Relaxed structures from a DFT study of Te on S's site in free-standing monolayer 1T-ZrS2

They can include metastable forms and reference structures, such as a clean host or a free molecule. Learned potentials proposed many of the starting structures, and made any amorphous part.

A slab (S71TeZr36, charge +1, net moment 1 μB), relaxed in HSE06:
108
Lattice="22.0655 0 0 -11.0328 19.1093 0 0 0 19" pbc="T T F"
S 1.814 1.059 7.829
S 20.253 1.061 7.831
S -0.001 4.25 7.788
S 3.764 4.283 7.844
S 18.303 4.28 7.845
S -1.865 7.45 7.841
S 1.869 7.447 7.849
S 11.031 16.896 7.837
S 5.529 1.096 7.916
S 16.538 1.095 7.917
S 5.55 7.427 7.934
S 16.511 7.43 7.923
S -3.701 10.623 7.88
S 0.001 10.635 7.854
S 3.703 10.621 7.886
S 7.372 10.596 7.931
S 11.03 10.585 7.949
S 14.691 10.596 7.924
S -5.526 13.795 7.888
S -1.842 13.816 7.883
S 1.845 13.816 7.885
S 5.528 13.795 7.895
S 9.194 13.764 7.902
S 12.869 13.762 7.897
S -7.356 16.969 7.859
S -3.675 17.001 7.895
S 0.001 17.009 7.913
S 3.678 17.001 7.899
S 7.359 16.967 7.865
S 9.199 1.09 7.955
S 12.869 1.089 7.956
S 7.359 4.247 7.984
S 11.032 4.249 7.998
S 14.705 4.246 7.981
S 9.2 7.411 7.99
S 12.861 7.412 7.985
Zr 1.927 3.259 9.1
Zr 20.146 3.258 9.111
Zr -0.002 6.403 9.245
Zr 11.034 19.003 9.176
Zr -3.685 6.42 9.323
Zr 3.685 6.422 9.337
Zr -5.523 9.567 9.342
Zr -1.838 9.576 9.276
Zr 1.836 9.576 9.278
Zr -3.676 12.745 9.314
Zr 3.676 12.745 9.318
Zr 7.355 12.73 9.346
Zr 14.711 12.729 9.338
Zr 0 12.753 9.305
Zr -5.511 15.915 9.309
Zr -1.837 15.927 9.33
Zr 1.838 15.927 9.331
Zr 5.512 15.916 9.315
Zr 9.184 15.886 9.321
Zr 12.885 15.886 9.312
Zr -7.353 19.085 9.267
Zr -3.678 19.099 9.342
Zr 3.679 19.1 9.345
Zr 7.353 19.086 9.265
Zr 5.548 3.184 9.408
Zr 9.203 3.185 9.426
Zr 12.865 3.185 9.425
Zr 16.522 3.188 9.406
Zr 7.359 6.377 9.426
Zr 11.033 6.373 9.444
Zr 14.706 6.378 9.417
Zr 9.196 9.549 9.401
Zr 12.87 9.55 9.396
Zr 5.524 9.568 9.351
Zr 11.033 12.719 9.355
Zr 0.001 19.106 9.373
S 3.552 2.132 10.704
S 18.51 2.131 10.709
S -1.818 5.291 10.659
S 1.811 5.276 10.661
S -0.002 8.484 10.701
S -1.834 11.675 10.733
S 1.832 11.675 10.735
S -9.2 18.039 10.689
S -5.553 18.049 10.741
S 9.205 18.046 10.693
S 5.555 18.052 10.744
S 7.327 2.1 10.827
S 11.033 2.104 10.844
S 14.74 2.103 10.826
S 5.473 5.312 10.808
S 16.592 5.317 10.801
S -3.652 8.505 10.751
S 3.648 8.504 10.759
S 7.334 8.509 10.826
S 11.034 8.505 10.847
S 14.732 8.509 10.819
S -5.504 11.685 10.766
S 5.504 11.686 10.774
S 9.189 11.69 10.801
S 12.879 11.689 10.797
S -7.352 14.866 10.755
S -3.685 14.865 10.751
S 0 14.859 10.756
S 3.685 14.866 10.755
S 7.353 14.868 10.762
S 11.036 14.866 10.757
S -1.852 18.038 10.782
S 1.853 18.038 10.784
S 9.183 5.303 10.863
S 12.885 5.305 10.86
Te -0.017 2.064 11.212

A slab (S71TeZr36, charge +1, net moment 1 μB), relaxed in HSE06:
108
Lattice="22.0655 0 0 -11.0328 19.1093 0 0 0 19" pbc="T T F"
S 0.072 4.243 7.728
S 18.27 4.253 7.747
S 20.259 0.992 7.777
S -1.853 7.468 7.775
S 11.051 16.856 7.811
S 1.804 1.062 7.898
S 3.803 4.29 7.857
S 14.562 4.3 7.897
S 1.901 7.449 7.86
S 16.461 7.447 7.885
S -3.7 10.646 7.857
S 3.713 10.619 7.914
S 14.667 10.606 7.921
S 0.015 10.651 7.853
S 9.191 13.686 7.888
S -5.525 13.812 7.919
S -1.836 13.836 7.919
S 1.853 13.831 7.928
S 5.521 13.792 7.929
S 12.872 13.76 7.917
S 7.356 16.922 7.852
S -7.353 16.98 7.915
S 5.531 1.09 7.996
S 9.197 1.087 8.037
S 12.87 1.093 8.031
S 16.62 1.101 7.998
S 5.55 7.409 7.995
S 12.826 7.406 8.015
S 7.362 10.563 7.961
S 11.019 10.557 7.963
S -3.671 17.009 7.955
S 0.009 17.016 7.968
S 3.692 17.017 7.954
S 7.356 4.239 8.054
S 11.015 4.243 8.065
S 9.187 7.391 8.052
Zr -1.878 3.273 8.912
Zr 2.014 3.298 9.092
Zr 16.322 3.33 9.164
Zr -3.689 6.438 9.217
Zr -0.006 6.42 9.201
Zr -1.84 9.591 9.247
Zr 11.035 18.923 9.159
Zr -5.516 9.584 9.301
Zr 1.831 9.581 9.288
Zr -3.674 12.758 9.331
Zr 0.003 12.762 9.332
Zr 9.198 15.814 9.268
Zr 7.421 18.974 9.252
Zr -7.36 19.086 9.339
Zr 14.734 0.001 9.406
Zr 3.693 6.446 9.401
Zr 14.668 6.463 9.445
Zr 5.525 9.566 9.404
Zr 12.85 9.567 9.418
Zr -7.345 12.719 9.354
Zr 3.672 12.732 9.353
Zr 7.352 12.703 9.371
Zr 11.034 12.694 9.37
Zr 12.901 15.849 9.353
Zr -5.511 15.92 9.361
Zr -1.834 15.927 9.394
Zr 1.847 15.934 9.383
Zr 5.507 15.88 9.375
Zr -3.678 19.09 9.419
Zr 0.004 19.094 9.433
Zr 5.568 3.172 9.495
Zr 9.182 3.184 9.502
Zr 12.787 3.176 9.523
Zr 7.352 6.374 9.505
Zr 11.014 6.377 9.519
Zr 9.187 9.535 9.451
S -1.847 5.275 10.531
S 1.77 5.25 10.659
S 16.603 5.275 10.703
S -3.656 8.476 10.698
S -0.024 8.466 10.683
S -1.836 11.656 10.736
S 9.22 17.917 10.673
S -9.253 18.048 10.725
S 3.524 2.159 10.75
S 14.812 2.184 10.805
S 3.624 8.509 10.811
S 14.753 8.527 10.839
S -5.5 11.671 10.768
S 1.826 11.667 10.761
S 5.5 11.684 10.814
S 9.192 11.688 10.829
S 12.884 11.687 10.82
S 7.376 14.844 10.774
S 11.029 14.84 10.765
S -7.357 14.854 10.802
S -3.685 14.853 10.802
S 0.012 14.855 10.808
S 3.694 14.86 10.811
S -5.566 18.047 10.811
S 1.883 18.053 10.843
S 5.609 18.065 10.771
S 19.08 1.992 10.874
S 7.324 2.097 10.922
S 11.029 2.1 10.939
S 5.456 5.316 10.876
S 9.177 5.306 10.941
S 12.899 5.327 10.904
S 7.329 8.514 10.894
S 11.039 8.519 10.905
S -1.844 18.035 10.853
Te -0.573 1.971 11.272

A slab (S71TeZr36), relaxed in HSE06:
108
Lattice="22.0655 0 0 -11.0328 19.1093 0 0 0 19" pbc="T T F"
S 5.5 1.061 7.808
S 9.188 1.061 7.774
S 12.872 1.062 7.771
S 16.563 1.062 7.802
S 3.681 4.249 7.836
S 7.351 4.245 7.791
S 11.03 4.248 7.776
S 14.711 4.247 7.789
S 18.382 4.251 7.835
S -1.833 7.419 7.814
S 1.83 7.418 7.812
S 5.512 7.43 7.794
S 9.191 7.431 7.781
S 12.872 7.432 7.783
S 16.551 7.433 7.798
S -3.679 10.613 7.787
S -0.003 10.61 7.783
S 3.675 10.611 7.78
S 7.354 10.614 7.781
S 11.033 10.616 7.785
S 14.709 10.615 7.788
S -5.52 13.8 7.786
S -1.843 13.797 7.775
S 1.836 13.797 7.77
S 5.517 13.8 7.776
S 9.193 13.8 7.793
S 12.873 13.801 7.799
S -7.364 16.996 7.812
S -3.684 16.985 7.779
S -0.003 16.984 7.767
S 3.679 16.986 7.771
S 7.362 16.997 7.804
S 11.033 16.978 7.836
S 1.805 1.08 7.895
S 20.26 1.081 7.892
S -0.001 4.208 7.896
Zr 5.531 3.183 9.249
Zr 9.197 3.185 9.211
Zr 12.867 3.185 9.209
Zr 16.533 3.184 9.245
Zr 7.358 6.371 9.221
Zr 11.031 6.37 9.212
Zr 14.705 6.371 9.222
Zr -1.841 9.557 9.222
Zr 1.838 9.558 9.218
Zr 5.518 9.557 9.217
Zr 9.193 9.553 9.215
Zr 12.87 9.554 9.219
Zr 16.545 9.556 9.224
Zr -3.678 12.739 9.216
Zr -0.002 12.74 9.207
Zr 3.675 12.739 9.207
Zr 7.354 12.736 9.214
Zr 11.031 12.734 9.224
Zr 14.709 12.736 9.224
Zr -5.515 15.92 9.218
Zr -1.839 15.922 9.204
Zr 1.836 15.923 9.199
Zr 5.512 15.92 9.208
Zr 9.185 15.913 9.248
Zr -3.675 19.107 9.212
Zr -0.002 19.107 9.2
Zr 3.672 19.107 9.205
Zr 1.881 3.209 9.296
Zr 20.183 3.208 9.294
Zr -3.686 6.381 9.253
Zr -0.001 6.38 9.276
Zr 3.684 6.383 9.252
Zr -9.188 15.912 9.253
Zr -7.347 19.103 9.274
Zr 7.343 19.103 9.268
Zr 11.031 19.061 9.293
S 11.032 2.117 10.639
S 9.198 5.306 10.648
S 12.864 5.305 10.647
S 11.03 8.49 10.648
S -1.837 11.684 10.648
S 1.837 11.685 10.644
S 5.51 11.68 10.646
S -3.671 14.862 10.646
S 0 14.864 10.637
S 3.669 14.862 10.638
S -1.833 18.043 10.639
S 1.833 18.043 10.635
S 3.727 2.114 10.704
S 7.376 2.114 10.658
S 14.687 2.113 10.653
S 18.334 2.113 10.7
S 5.533 5.316 10.671
S 16.529 5.314 10.671
S -1.858 5.353 10.706
S 1.856 5.354 10.707
S -3.682 8.512 10.668
S 0 8.518 10.673
S 3.68 8.514 10.663
S 7.356 8.496 10.651
S 14.705 8.494 10.655
S -5.514 11.679 10.655
S 9.188 11.672 10.651
S 12.871 11.672 10.656
S -7.34 14.85 10.666
S 7.335 14.849 10.657
S 11.029 14.843 10.672
S -9.164 18.009 10.705
S -5.494 18.035 10.669
S 5.49 18.034 10.66
S 9.158 18.007 10.701
Te -0.002 2.122 11.233

A slab (S71TeZr36, charge +2), relaxed in rev-vdW-DF2:
108
Lattice="21.9866 0 0 -10.9933 19.041 0 0 0 19" pbc="T T F"
S 20.185 0.99 7.748
S 0.086 4.246 7.725
S 18.173 4.264 7.752
S -1.852 7.453 7.792
S 11.018 16.783 7.843
S 1.813 1.06 7.901
S 3.811 4.281 7.94
S 1.925 7.425 7.907
S -3.705 10.61 7.905
S 0.023 10.615 7.889
S 7.321 16.839 7.862
S 16.526 1.103 7.998
S 14.52 4.281 8.025
S 16.368 7.422 7.957
S 3.724 10.573 7.984
S 14.593 10.562 8.014
S 9.162 13.614 7.952
S 5.512 13.73 7.981
S 12.817 13.707 7.99
S -5.521 13.761 7.973
S -1.835 13.793 7.957
S 1.854 13.778 7.966
S -7.332 16.914 7.963
S -3.661 16.96 8.012
S 0.004 16.968 8.022
S 3.674 16.952 7.99
S 5.521 1.11 8.062
S 9.165 1.108 8.122
S 12.814 1.118 8.105
S 5.547 7.375 8.102
S 12.777 7.369 8.146
S 7.348 10.506 8.07
S 10.977 10.502 8.083
S 7.337 4.234 8.18
S 10.985 4.236 8.203
S 9.163 7.359 8.19
Zr -1.881 3.263 8.877
Zr 1.988 3.278 9.137
Zr -0.009 6.397 9.229
Zr 7.373 18.918 9.239
Zr 10.992 18.879 9.164
Zr 16.314 3.296 9.27
Zr -3.671 6.416 9.258
Zr 1.822 9.541 9.347
Zr -1.832 9.557 9.289
Zr 9.163 15.78 9.303
Zr -5.492 9.546 9.384
Zr -7.321 12.676 9.446
Zr -3.662 12.712 9.392
Zr 0.002 12.714 9.384
Zr 3.657 12.682 9.425
Zr 5.487 15.82 9.431
Zr 12.845 15.799 9.434
Zr -5.494 15.865 9.426
Zr 1.839 15.873 9.436
Zr -7.334 19.016 9.384
Zr 3.672 6.417 9.508
Zr 5.504 9.534 9.521
Zr 7.328 12.666 9.463
Zr 10.991 12.657 9.474
Zr -1.829 15.868 9.457
Zr -3.666 19.022 9.502
Zr 0.004 19.024 9.519
Zr 3.684 19.033 9.454
Zr 5.534 3.158 9.618
Zr 9.153 3.174 9.639
Zr 14.631 6.427 9.587
Zr 9.153 9.502 9.597
Zr 12.807 9.533 9.554
Zr 12.767 3.158 9.668
Zr 7.322 6.35 9.656
Zr 10.981 6.351 9.683
S -1.835 5.243 10.564
S 1.729 5.215 10.733
S -0.031 8.43 10.742
S 9.168 17.881 10.705
S 18.934 2.011 10.841
S 3.475 2.138 10.833
S 16.593 5.249 10.812
S -3.626 8.442 10.768
S -1.828 11.61 10.806
S 1.811 11.625 10.841
S -9.244 18.013 10.786
S 5.605 18.008 10.82
S 14.795 2.142 10.912
S 3.588 8.482 10.917
S -5.471 11.633 10.866
S 5.471 11.654 10.926
S 12.842 11.659 10.949
S -7.334 14.814 10.892
S -3.673 14.799 10.878
S 0.012 14.796 10.877
S 3.68 14.813 10.884
S 7.351 14.812 10.851
S 10.974 14.813 10.853
S -5.561 17.979 10.895
S -1.839 17.957 10.949
S 1.886 17.974 10.925
S 7.288 2.069 11.045
S 5.414 5.289 11.02
S 7.291 8.49 11.045
S 14.724 8.503 10.969
S 9.154 11.667 10.963
S 10.996 2.066 11.069
S 9.143 5.273 11.11
S 12.874 5.295 11.071
S 11.005 8.495 11.065
Te -0.582 2 11.275

A slab (S71TeZr36, charge +1, net moment 1 μB), relaxed in rev-vdW-DF2:
108
Lattice="21.9866 0 0 -10.9933 19.041 0 0 0 19" pbc="T T F"
S 1.821 1.061 7.811
S 16.478 1.083 7.843
S 20.175 1.068 7.811
S -0.002 4.225 7.806
S 3.73 4.266 7.845
S 18.256 4.257 7.823
S -1.846 7.412 7.811
S 1.861 7.404 7.841
S -3.683 10.576 7.825
S 0.005 10.581 7.814
S -5.508 13.741 7.826
S 12.815 13.719 7.849
S -1.834 13.754 7.817
S 1.843 13.753 7.826
S -7.329 16.913 7.812
S -3.662 16.934 7.822
S 0.004 16.94 7.832
S 3.669 16.932 7.83
S 7.339 16.906 7.83
S 10.986 16.856 7.816
S 5.508 1.087 7.854
S 9.166 1.087 7.872
S 12.822 1.083 7.868
S 7.333 4.245 7.923
S 10.985 4.242 7.919
S 14.64 4.236 7.895
S 5.518 7.399 7.912
S 9.154 7.394 7.938
S 12.804 7.393 7.912
S 16.455 7.407 7.86
S 3.691 10.571 7.856
S 7.338 10.56 7.901
S 10.979 10.556 7.9
S 14.633 10.561 7.863
S 5.513 13.739 7.853
S 9.156 13.728 7.872
Zr 1.896 3.215 9.161
Zr 20.096 3.216 9.175
Zr 7.31 19.025 9.246
Zr 10.998 18.97 9.183
Zr 16.469 3.179 9.343
Zr -3.672 6.375 9.291
Zr -0.01 6.373 9.264
Zr -1.837 9.533 9.26
Zr 1.826 9.533 9.271
Zr 16.484 9.526 9.301
Zr -3.666 12.694 9.273
Zr -0.001 12.7 9.267
Zr 3.661 12.695 9.294
Zr 7.329 12.689 9.336
Zr 10.995 12.682 9.333
Zr 14.657 12.687 9.298
Zr -9.147 15.846 9.284
Zr 9.157 15.845 9.321
Zr -5.49 15.856 9.265
Zr -1.829 15.864 9.272
Zr 1.83 15.866 9.278
Zr 5.489 15.861 9.283
Zr -7.316 19.016 9.265
Zr -3.66 19.029 9.285
Zr -0.001 19.036 9.306
Zr 3.658 19.035 9.29
Zr 5.522 3.164 9.366
Zr 9.169 3.173 9.37
Zr 12.821 3.175 9.359
Zr 3.668 6.379 9.351
Zr 7.332 6.35 9.407
Zr 10.992 6.351 9.394
Zr 14.651 6.355 9.354
Zr 5.501 9.529 9.351
Zr 9.163 9.518 9.381
Zr 12.824 9.52 9.35
S 3.604 2.104 10.726
S 18.364 2.106 10.719
S -1.832 5.298 10.698
S 1.799 5.259 10.717
S -3.652 8.475 10.74
S -0.009 8.464 10.72
S -5.486 11.643 10.744
S -1.83 11.637 10.72
S 1.82 11.639 10.732
S -7.318 14.812 10.738
S -3.665 14.811 10.723
S -0.002 14.808 10.725
S 3.662 14.818 10.738
S -9.153 17.972 10.7
S -5.508 17.974 10.727
S -1.838 17.969 10.742
S 1.839 17.973 10.745
S 5.514 17.989 10.729
S 9.163 18.003 10.712
S 7.317 2.082 10.795
S 10.995 2.091 10.799
S 14.67 2.094 10.783
S 5.468 5.278 10.813
S 9.16 5.274 10.841
S 12.836 5.281 10.82
S 16.51 5.295 10.774
S 3.632 8.475 10.78
S 7.314 8.475 10.831
S 11 8.47 10.829
S 14.673 8.473 10.79
S 9.159 11.65 10.802
S 12.837 11.646 10.782
S 5.479 11.65 10.781
S 7.319 14.823 10.766
S 11.003 14.817 10.759
Te -0.026 2.092 11.194

A slab (S71TeZr36), relaxed in rev-vdW-DF2:
108
Lattice="21.9866 0 0 -10.9933 19.041 0 0 0 19" pbc="T T F"
S 5.482 1.059 7.793
S 9.159 1.058 7.759
S 12.827 1.058 7.758
S 16.505 1.059 7.791
S 3.672 4.235 7.82
S 7.326 4.228 7.775
S 10.993 4.231 7.758
S 14.661 4.228 7.774
S 18.316 4.236 7.819
S -1.825 7.391 7.794
S 1.825 7.391 7.794
S 5.492 7.405 7.776
S 9.159 7.404 7.759
S 12.828 7.404 7.76
S 16.494 7.405 7.777
S -3.665 10.575 7.761
S 0 10.574 7.759
S 3.665 10.575 7.76
S 7.328 10.577 7.762
S 10.994 10.578 7.76
S 14.658 10.578 7.763
S -5.499 13.752 7.76
S -1.833 13.751 7.752
S 1.833 13.751 7.752
S 5.499 13.752 7.758
S 9.159 13.753 7.771
S 12.828 13.754 7.772
S -7.336 16.939 7.79
S -3.667 16.927 7.758
S 0 16.926 7.752
S 3.667 16.927 7.756
S 7.336 16.939 7.788
S 10.994 16.918 7.813
S 1.802 1.076 7.871
S 20.185 1.077 7.871
S 0 4.196 7.873
Zr 7.334 -0.001 9.214
Zr 10.993 -0.001 9.208
Zr 14.653 -0.001 9.211
Zr 9.163 3.174 9.214
Zr 12.822 3.174 9.214
Zr 7.333 6.349 9.218
Zr 10.994 6.347 9.208
Zr 14.654 6.35 9.219
Zr -5.498 9.522 9.219
Zr -1.834 9.525 9.214
Zr 1.834 9.525 9.213
Zr 5.499 9.523 9.219
Zr 9.161 9.52 9.212
Zr 12.825 9.52 9.213
Zr -7.328 12.691 9.217
Zr -3.664 12.695 9.209
Zr 0 12.695 9.205
Zr 3.664 12.694 9.208
Zr 7.329 12.692 9.215
Zr 10.993 12.689 9.217
Zr -9.155 15.855 9.248
Zr -5.494 15.864 9.212
Zr -1.831 15.866 9.205
Zr 1.831 15.866 9.203
Zr 5.494 15.864 9.21
Zr 9.154 15.857 9.248
Zr 1.872 3.198 9.285
Zr 5.509 3.172 9.255
Zr 16.475 3.174 9.253
Zr 20.113 3.197 9.287
Zr -3.67 6.359 9.254
Zr 0.001 6.361 9.281
Zr 3.672 6.359 9.256
Zr -7.317 19.034 9.279
Zr 7.317 19.035 9.276
Zr 10.994 18.995 9.283
S 3.711 2.106 10.726
S 7.351 2.106 10.681
S 10.994 2.111 10.664
S 14.636 2.106 10.68
S 18.275 2.105 10.725
S -1.848 5.334 10.726
S 1.847 5.333 10.727
S 5.515 5.3 10.692
S 9.167 5.29 10.666
S 12.819 5.289 10.666
S 16.472 5.299 10.692
S -3.666 8.486 10.683
S 0 8.493 10.69
S 3.667 8.486 10.683
S 7.333 8.467 10.669
S 10.993 8.461 10.663
S 14.654 8.466 10.67
S -5.493 11.639 10.667
S -1.83 11.643 10.662
S 1.831 11.644 10.661
S 5.493 11.64 10.666
S 9.159 11.632 10.668
S 12.827 11.631 10.668
S -7.312 14.797 10.68
S -3.658 14.808 10.661
S 0 14.81 10.657
S 3.658 14.808 10.66
S 7.311 14.797 10.678
S 10.993 14.79 10.687
S -9.13 17.946 10.722
S 9.13 17.946 10.721
S -5.471 17.968 10.688
S -1.827 17.978 10.662
S 1.827 17.978 10.661
S 5.472 17.968 10.686
Te 0 2.113 11.248
